Relaxed structures: Pnma Sb2S3(100) on I41/a BaMoO4(001)

3 cells of Sb2S3(100) on 4 of BaMoO4(001), with [010] along [100]; the film is strained by −0.4% and −2.9% in the plane and +1.7% along its normal. The learned potential PET-MAD placed the film on the substrate, for up to three pairs of terminations. DFT then relaxed up to 6 Å on each side of the interface, with the rest of the substrate held and the rest of the film rigid, and the same atoms of each slab alone.

The strained slab of Pnma Sb2S3(100) alone (72 S and 48 Sb atoms), relaxed in r2SCAN+rVV10:
120
Lattice="11.1764 0 0 0 11.1764 0 0 0 35.84" pbc="T T F"
S 3.463 0.537 6.785
S 7.189 0.537 6.785
S 10.914 0.537 6.785
Sb 1.6 2.219 7.512
Sb 5.326 2.219 7.512
Sb 9.051 2.218 7.513
S 1.601 8.812 7.545
S 5.327 8.811 7.545
S 9.052 8.811 7.545
S 3.463 4.071 8.697
S 7.189 4.071 8.697
S 10.914 4.071 8.698
Sb 3.464 9.996 8.721
Sb 7.19 9.996 8.721
Sb 10.915 9.996 8.721
Sb 1.6 6.281 9.576
Sb 5.325 6.281 9.577
Sb 9.051 6.282 9.576
S 1.601 1.298 9.77
S 5.325 1.298 9.77
S 9.051 1.297 9.771
S 3.463 7.65 10.627
S 7.188 7.651 10.628
S 10.914 7.65 10.628
Sb 3.463 3.035 10.932
Sb 7.188 3.035 10.932
Sb 10.914 3.034 10.933
S 1.599 4.84 11.623
S 5.325 4.84 11.623
S 9.05 4.84 11.622
S 3.459 10.404 12.61
S 7.185 10.404 12.61
S 10.91 10.404 12.61
Sb 1.6 8.648 13.293
Sb 5.326 8.648 13.293
Sb 9.051 8.648 13.293
S 1.599 2.009 13.543
S 5.324 2.009 13.543
S 9.05 2.009 13.543
S 3.462 6.86 14.45
S 7.187 6.86 14.45
S 10.913 6.86 14.45
Sb 3.462 0.716 14.664
Sb 7.187 0.716 14.664
Sb 10.912 0.716 14.664
Sb 1.599 4.59 15.332
Sb 5.325 4.59 15.332
Sb 9.05 4.59 15.332
S 1.598 9.648 15.555
S 5.323 9.648 15.555
S 9.049 9.648 15.555
S 3.463 3.319 16.471
S 7.189 3.319 16.471
S 10.914 3.319 16.471
Sb 3.462 7.85 16.721
Sb 7.188 7.85 16.721
Sb 10.913 7.85 16.721
S 1.598 6.09 17.385
S 5.323 6.09 17.385
S 9.049 6.09 17.385
S 3.462 0.506 18.434
S 7.187 0.506 18.434
S 10.913 0.506 18.434
Sb 1.597 2.263 19.108
Sb 5.323 2.263 19.108
Sb 9.048 2.263 19.108
S 1.597 8.889 19.358
S 5.322 8.889 19.358
S 9.047 8.889 19.358
S 3.458 4.048 20.279
S 7.184 4.048 20.279
S 10.909 4.048 20.279
Sb 3.459 10.18 20.479
Sb 7.184 10.18 20.479
Sb 10.91 10.18 20.479
Sb 1.596 6.313 21.17
Sb 5.322 6.313 21.17
Sb 9.047 6.313 21.17
S 1.598 1.264 21.373
S 5.324 1.264 21.373
S 9.049 1.264 21.373
S 3.458 7.594 22.296
S 7.183 7.594 22.296
S 10.909 7.594 22.296
Sb 3.46 3.055 22.544
Sb 7.186 3.055 22.544
Sb 10.911 3.055 22.544
S 1.598 4.816 23.22
S 5.324 4.816 23.22
S 9.049 4.816 23.22
S 3.46 10.445 24.196
S 7.186 10.445 24.196
S 10.911 10.445 24.196
Sb 1.6 8.642 24.905
Sb 5.326 8.642 24.905
Sb 9.051 8.642 24.905
S 1.598 2.082 25.224
S 5.324 2.082 25.224
S 9.049 2.082 25.224
S 3.468 6.915 26.054
S 7.193 6.915 26.054
S 10.919 6.915 26.054
Sb 3.462 0.673 26.266
Sb 7.187 0.673 26.266
Sb 10.912 0.673 26.266
Sb 1.6 4.396 27.086
Sb 5.325 4.396 27.086
Sb 9.051 4.396 27.086
S 1.598 9.703 27.132
S 5.324 9.703 27.132
S 9.049 9.703 27.132
S 3.463 3.244 28.295
S 7.188 3.244 28.295
S 10.914 3.244 28.295
Sb 3.46 7.819 28.326
Sb 7.186 7.819 28.326
Sb 10.911 7.819 28.326
S 1.597 6.148 29.043
S 5.323 6.148 29.043
S 9.048 6.148 29.043
